Relaxed crystal structures

LaFe8Sc15S32 (R-3m), relaxed in r2SCAN:
{"group": "R-3m", "cell": {"a": 14.875, "c": 18.416}, "sites": [["La", "3a", 0, 0, 0], ["Fe", "6c", 0, 0, 0.3771], ["Fe", "18h", 0.1663, 0.8337, 0.7068], ["Sc", "9e", 0.5, 0, 0], ["Sc", "18g", 0.25, 0, 0.5], ["Sc", "18h", 0.0841, 0.9159, 0.1722], ["S", "6c", 0, 0, 0.2488], ["S", "18h", 0.0853, 0.9147, 0.9033], ["S", "18h", 0.0865, 0.9135, 0.4188], ["S", "18h", 0.1657, 0.8343, 0.0889], ["S", "36i", 0.0066, 0.2553, 0.2504]]}

KFe8Sc15S32 (R-3m), relaxed in r2SCAN:
{"group": "R-3m", "cell": {"a": 14.882, "c": 18.314}, "sites": [["K", "3a", 0, 0, 0], ["Fe", "6c", 0, 0, 0.376], ["Fe", "18h", 0.1664, 0.8336, 0.7094], ["Sc", "9e", 0.5, 0, 0], ["Sc", "18g", 0.2501, 0, 0.5], ["Sc", "18h", 0.0832, 0.9168, 0.1683], ["S", "6c", 0, 0, 0.2473], ["S", "18h", 0.0862, 0.9138, 0.4189], ["S", "18h", 0.0885, 0.9115, 0.9006], ["S", "18h", 0.1665, 0.8335, 0.0871], ["S", "36i", 0.0072, 0.2551, 0.2504]]}

BaFe8Sc15S32 (R-3m), relaxed in r2SCAN:
{"group": "R-3m", "cell": {"a": 14.877, "c": 18.491}, "sites": [["Ba", "3a", 0, 0, 0], ["Fe", "6c", 0, 0, 0.3777], ["Fe", "18h", 0.1669, 0.8331, 0.7078], ["Sc", "9e", 0.5, 0, 0], ["Sc", "18g", 0.2502, 0, 0.5], ["Sc", "18h", 0.084, 0.916, 0.1731], ["S", "6c", 0, 0, 0.25], ["S", "18h", 0.0864, 0.9136, 0.4193], ["S", "18h", 0.0889, 0.9111, 0.8961], ["S", "18h", 0.1655, 0.8345, 0.0885], ["S", "36i", 0.0072, 0.2565, 0.2515]]}

SrFe7Sc15InS32 (Cm), relaxed in r2SCAN:
{"group": "Cm", "cell": {"a": 15.026, "b": 14.946, "c": 10.561, "beta": 89.58}, "sites": [["Sr", "2a", 0.0045, 0, -0.0102], ["In", "2a", 0.8751, 0, 0.3763], ["Sc", "2a", 0.5006, 0, -0.0006], ["Sc", "4b", 0.2474, 0.246, 0.5008], ["Sc", "2a", 0.256, 0, 0.0039], ["Sc", "2a", 0.7457, 0, 0.9914], ["Sc", "4b", 0.0024, 0.2532, 0.5009], ["Sc", "4b", 0.1313, 0.1279, 0.251], ["Sc", "4b", 0.871, 0.1271, 0.7508], ["Sc", "4b", 0.6224, 0.1271, 0.2485], ["Sc", "4b", 0.375, 0.1247, 0.7501], ["Fe", "2a", 0.377, 0, 0.3762], ["Fe", "2a", 0.6224, 0, 0.6242], ["Fe", "2a", 0.1256, 0, 0.6266], ["Fe", "4b", 0.1247, 0.2505, 0.8747], ["Fe", "4b", 0.8754, 0.2509, 0.1237], ["S", "2a", 0.2479, 0, 0.249], ["S", "2a", 0.7528, 0, 0.7485], ["S", "2a", 0.7413, 0, 0.2398], ["S", "2a", 0.2549, 0, 0.7561], ["S", "4b", 0.4946, 0.2503, 0.746], ["S", "4b", 0.5049, 0.2516, 0.2547], ["S", "2a", 0.0157, 0, 0.2599], ["S", "2a", 0.9855, 0, 0.7219], ["S", "2a", 0.5057, 0, 0.2463], ["S", "2a", 0.4944, 0, 0.753], ["S", "4b", 0.2537, 0.2473, 0.7429], ["S", "4b", 0.7472, 0.2464, 0.2579], ["S", "4b", 0.1439, 0.1298, 0.0106], ["S", "4b", 0.86, 0.1274, 0.991], ["S", "4b", 0.6222, 0.1201, 0.0043], ["S", "4b", 0.3793, 0.12, 0.9949], ["S", "4b", 0.3731, 0.3628, 0.5055], ["S", "4b", 0.6242, 0.3694, 0.4969], ["S", "4b", 0.3758, 0.1294, 0.5047], ["S", "4b", 0.626, 0.1292, 0.4946]]}

SrFe7Sc15InS32 (Cm), relaxed in HSE06:
{"group": "Cm", "cell": {"a": 15.079, "b": 15.009, "c": 10.63, "beta": 89.63}, "sites": [["Sr", "2a", 0.0037, 0, -0.0086], ["In", "2a", 0.8754, 0, 0.3769], ["Sc", "2a", 0.5008, 0, -0.0005], ["Sc", "4b", 0.2477, 0.2466, 0.5002], ["Sc", "2a", 0.2555, 0, 0.0041], ["Sc", "2a", 0.7469, 0, 0.9926], ["Sc", "4b", 0.0022, 0.2527, 0.5007], ["Sc", "4b", 0.1306, 0.1278, 0.251], ["Sc", "4b", 0.8713, 0.1262, 0.7501], ["Sc", "4b", 0.6229, 0.1269, 0.2489], ["Sc", "4b", 0.3749, 0.1247, 0.7501], ["Fe", "2a", 0.3769, 0, 0.3763], ["Fe", "2a", 0.6223, 0, 0.6241], ["Fe", "2a", 0.1258, 0, 0.6257], ["Fe", "4b", 0.1255, 0.2507, 0.8743], ["Fe", "4b", 0.8749, 0.2512, 0.1235], ["S", "2a", 0.2461, 0, 0.2476], ["S", "2a", 0.7538, 0, 0.751], ["S", "2a", 0.7422, 0, 0.2407], ["S", "2a", 0.256, 0, 0.7579], ["S", "4b", 0.4934, 0.2507, 0.7438], ["S", "4b", 0.5062, 0.2513, 0.2564], ["S", "2a", 0.0154, 0, 0.2613], ["S", "2a", 0.9841, 0, 0.7239], ["S", "2a", 0.5073, 0, 0.245], ["S", "2a", 0.4931, 0, 0.7546], ["S", "4b", 0.2549, 0.2479, 0.7398], ["S", "4b", 0.7457, 0.2467, 0.2594], ["S", "4b", 0.1436, 0.1287, 0.0134], ["S", "4b", 0.8595, 0.1267, 0.9881], ["S", "4b", 0.6227, 0.1187, 0.007], ["S", "4b", 0.3795, 0.1185, 0.9931], ["S", "4b", 0.373, 0.3634, 0.5051], ["S", "4b", 0.6245, 0.3679, 0.4952], ["S", "4b", 0.3759, 0.131, 0.5063], ["S", "4b", 0.6257, 0.1305, 0.4929]]}

BaFe7Sc15InS32 (Cm), relaxed in r2SCAN:
{"group": "Cm", "cell": {"a": 15.085, "b": 14.947, "c": 10.593, "beta": 89.22}, "sites": [["Ba", "2a", 0.0097, 0, -0.0206], ["In", "2a", 0.8754, 0, 0.3756], ["Sc", "2a", 0.5018, 0, -0.0011], ["Sc", "4b", 0.2467, 0.2455, 0.5004], ["Sc", "2a", 0.2603, 0, 0.0073], ["Sc", "2a", 0.7448, 0, 0.9906], ["Sc", "4b", 0.0025, 0.2534, 0.5009], ["Sc", "4b", 0.133, 0.1283, 0.2528], ["Sc", "4b", 0.868, 0.1277, 0.7465], ["Sc", "4b", 0.6226, 0.1271, 0.2484], ["Sc", "4b", 0.3746, 0.1249, 0.7503], ["Fe", "2a", 0.3781, 0, 0.3771], ["Fe", "2a", 0.6214, 0, 0.624], ["Fe", "2a", 0.1254, 0, 0.6265], ["Fe", "4b", 0.1243, 0.2505, 0.8746], ["Fe", "4b", 0.8758, 0.2501, 0.1237], ["S", "2a", 0.2495, 0, 0.2504], ["S", "2a", 0.7512, 0, 0.7473], ["S", "2a", 0.7417, 0, 0.2391], ["S", "2a", 0.2536, 0, 0.759], ["S", "4b", 0.4938, 0.2517, 0.7462], ["S", "4b", 0.5056, 0.252, 0.2546], ["S", "2a", 0.0179, 0, 0.2634], ["S", "2a", 0.9804, 0, 0.7043], ["S", "2a", 0.506, 0, 0.2455], ["S", "2a", 0.4935, 0, 0.7523], ["S", "4b", 0.2526, 0.2465, 0.7414], ["S", "4b", 0.7479, 0.2456, 0.2593], ["S", "4b", 0.1526, 0.1346, 0.0149], ["S", "4b", 0.8555, 0.1297, 0.9869], ["S", "4b", 0.6219, 0.1202, 0.0046], ["S", "4b", 0.3818, 0.1204, 0.9945], ["S", "4b", 0.3719, 0.3614, 0.5023], ["S", "4b", 0.624, 0.369, 0.4976], ["S", "4b", 0.3758, 0.129, 0.5063], ["S", "4b", 0.6254, 0.1293, 0.4943]]}

PbFe7Sc15InS32 (Cm), relaxed in r2SCAN:
{"group": "Cm", "cell": {"a": 14.984, "b": 14.918, "c": 10.595, "beta": 89.66}, "sites": [["Pb", "2a", 0.0032, 0, -0.0089], ["In", "2a", 0.8748, 0, 0.3757], ["Sc", "2a", 0.5001, 0, -0.0004], ["Sc", "4b", 0.2481, 0.2462, 0.5009], ["Sc", "2a", 0.2544, 0, 0.0025], ["Sc", "2a", 0.746, 0, 0.9917], ["Sc", "4b", 0.0022, 0.2536, 0.501], ["Sc", "4b", 0.1313, 0.1281, 0.2499], ["Sc", "4b", 0.8724, 0.1266, 0.7526], ["Sc", "4b", 0.622, 0.1274, 0.2482], ["Sc", "4b", 0.3748, 0.1251, 0.7509], ["Fe", "2a", 0.3766, 0, 0.3757], ["Fe", "2a", 0.6225, 0, 0.6245], ["Fe", "2a", 0.1265, 0, 0.624], ["Fe", "4b", 0.125, 0.251, 0.8742], ["Fe", "4b", 0.8754, 0.2513, 0.1242], ["S", "2a", 0.2482, 0, 0.2467], ["S", "2a", 0.753, 0, 0.7502], ["S", "2a", 0.7412, 0, 0.2392], ["S", "2a", 0.2543, 0, 0.7572], ["S", "4b", 0.4952, 0.2501, 0.7455], ["S", "4b", 0.5044, 0.2516, 0.2554], ["S", "2a", 0.0161, 0, 0.2599], ["S", "2a", 0.9879, 0, 0.726], ["S", "2a", 0.5049, 0, 0.2451], ["S", "2a", 0.4949, 0, 0.7545], ["S", "4b", 0.2536, 0.2478, 0.7425], ["S", "4b", 0.7476, 0.2462, 0.2582], ["S", "4b", 0.1419, 0.1299, 0.01], ["S", "4b", 0.8601, 0.1279, 0.9916], ["S", "4b", 0.622, 0.1204, 0.005], ["S", "4b", 0.3786, 0.1204, 0.9946], ["S", "4b", 0.3736, 0.3635, 0.5069], ["S", "4b", 0.6244, 0.3696, 0.4954], ["S", "4b", 0.3757, 0.1285, 0.5061], ["S", "4b", 0.6263, 0.1286, 0.4935]]}

AcMgFe7Sc15S32 (R3m), relaxed in r2SCAN:
{"group": "R3m", "cell": {"a": 14.911, "c": 18.524}, "sites": [["Mg", "3a", 0, 0, 0], ["Fe", "3a", 0, 0, 0.2443], ["Fe", "9b", 0.1664, 0.8336, 0.3287], ["Fe", "9b", 0.1668, 0.8332, 0.5821], ["Sc", "9b", 0.0846, 0.9154, 0.7953], ["Sc", "9b", 0.1675, 0.8325, 0.9554], ["Sc", "9b", 0.2492, 0.7508, 0.1146], ["Sc", "18c", 0.0004, 0.2512, 0.1226], ["Ac", "3a", 0, 0, 0.622], ["S", "3a", 0, 0, 0.3722], ["S", "3a", 0, 0, 0.8679], ["S", "9b", 0.0867, 0.9133, 0.5216], ["S", "9b", 0.0893, 0.9107, 0.0425], ["S", "9b", 0.1658, 0.8342, 0.7113], ["S", "9b", 0.1684, 0.8316, 0.1998], ["S", "9b", 0.2465, 0.7535, 0.3888], ["S", "9b", 0.247, 0.753, 0.8691], ["S", "18c", 0.007, 0.2557, 0.8735], ["S", "18c", 0.0844, 0.4114, 0.0377]]}

TlFe7Sc15GeS32 (Cm), relaxed in r2SCAN:
{"group": "Cm", "cell": {"a": 14.906, "b": 14.918, "c": 10.575, "beta": 89.73}, "sites": [["Tl", "2a", 0.0034, 0, -0.0122], ["Ge", "2a", 0.8742, 0, 0.3773], ["Sc", "2a", 0.4994, 0, -0.0007], ["Sc", "4b", 0.2498, 0.2476, 0.501], ["Sc", "2a", 0.2511, 0, 0.0012], ["Sc", "2a", 0.7456, 0, 0.9942], ["Sc", "4b", 0.0017, 0.2544, 0.5025], ["Sc", "4b", 0.1274, 0.1266, 0.252], ["Sc", "4b", 0.874, 0.1276, 0.7512], ["Sc", "4b", 0.6221, 0.1252, 0.248], ["Sc", "4b", 0.375, 0.1241, 0.7497], ["Fe", "2a", 0.3745, 0, 0.375], ["Fe", "2a", 0.6247, 0, 0.6246], ["Fe", "2a", 0.1268, 0, 0.622], ["Fe", "4b", 0.1256, 0.2507, 0.8743], ["Fe", "4b", 0.8748, 0.2508, 0.1243], ["S", "2a", 0.2463, 0, 0.2454], ["S", "2a", 0.755, 0, 0.7507], ["S", "2a", 0.7376, 0, 0.2343], ["S", "2a", 0.2537, 0, 0.7561], ["S", "4b", 0.4957, 0.2486, 0.7473], ["S", "4b", 0.5035, 0.2508, 0.2564], ["S", "2a", 0.011, 0, 0.2508], ["S", "2a", 0.9925, 0, 0.7344], ["S", "2a", 0.5024, 0, 0.244], ["S", "2a", 0.4953, 0, 0.7542], ["S", "4b", 0.2536, 0.248, 0.7448], ["S", "4b", 0.7463, 0.2482, 0.2562], ["S", "4b", 0.1323, 0.1268, 0.0068], ["S", "4b", 0.868, 0.1246, 0.9945], ["S", "4b", 0.6221, 0.1212, 0.0028], ["S", "4b", 0.3754, 0.1203, 0.9944], ["S", "4b", 0.3763, 0.3615, 0.5108], ["S", "4b", 0.6245, 0.3697, 0.4964], ["S", "4b", 0.3751, 0.1273, 0.506], ["S", "4b", 0.6273, 0.1282, 0.494]]}

SrFe7Sc15InS32 (R3m), relaxed in r2SCAN:
{"group": "R3m", "cell": {"a": 14.988, "c": 18.371}, "sites": [["Sr", "3a", 0, 0, 0], ["Fe", "3a", 0, 0, 0.2499], ["Fe", "9b", 0.1664, 0.8336, 0.3326], ["Fe", "9b", 0.1663, 0.8337, 0.5831], ["Sc", "9b", 0.0849, 0.9151, 0.7868], ["Sc", "9b", 0.1711, 0.8289, 0.9582], ["Sc", "9b", 0.2506, 0.7494, 0.124], ["Sc", "18c", 0.0018, 0.257, 0.1275], ["In", "3a", 0, 0, 0.6242], ["S", "3a", 0, 0, 0.3789], ["S", "3a", 0, 0, 0.8515], ["S", "9b", 0.0811, 0.9189, 0.538], ["S", "9b", 0.099, 0.901, 0.0491], ["S", "9b", 0.1689, 0.8311, 0.2049], ["S", "9b", 0.169, 0.831, 0.7127], ["S", "9b", 0.248, 0.752, 0.87], ["S", "9b", 0.2513, 0.7487, 0.3755], ["S", "18c", 0.0068, 0.2506, 0.8753], ["S", "18c", 0.0878, 0.418, 0.0434]]}
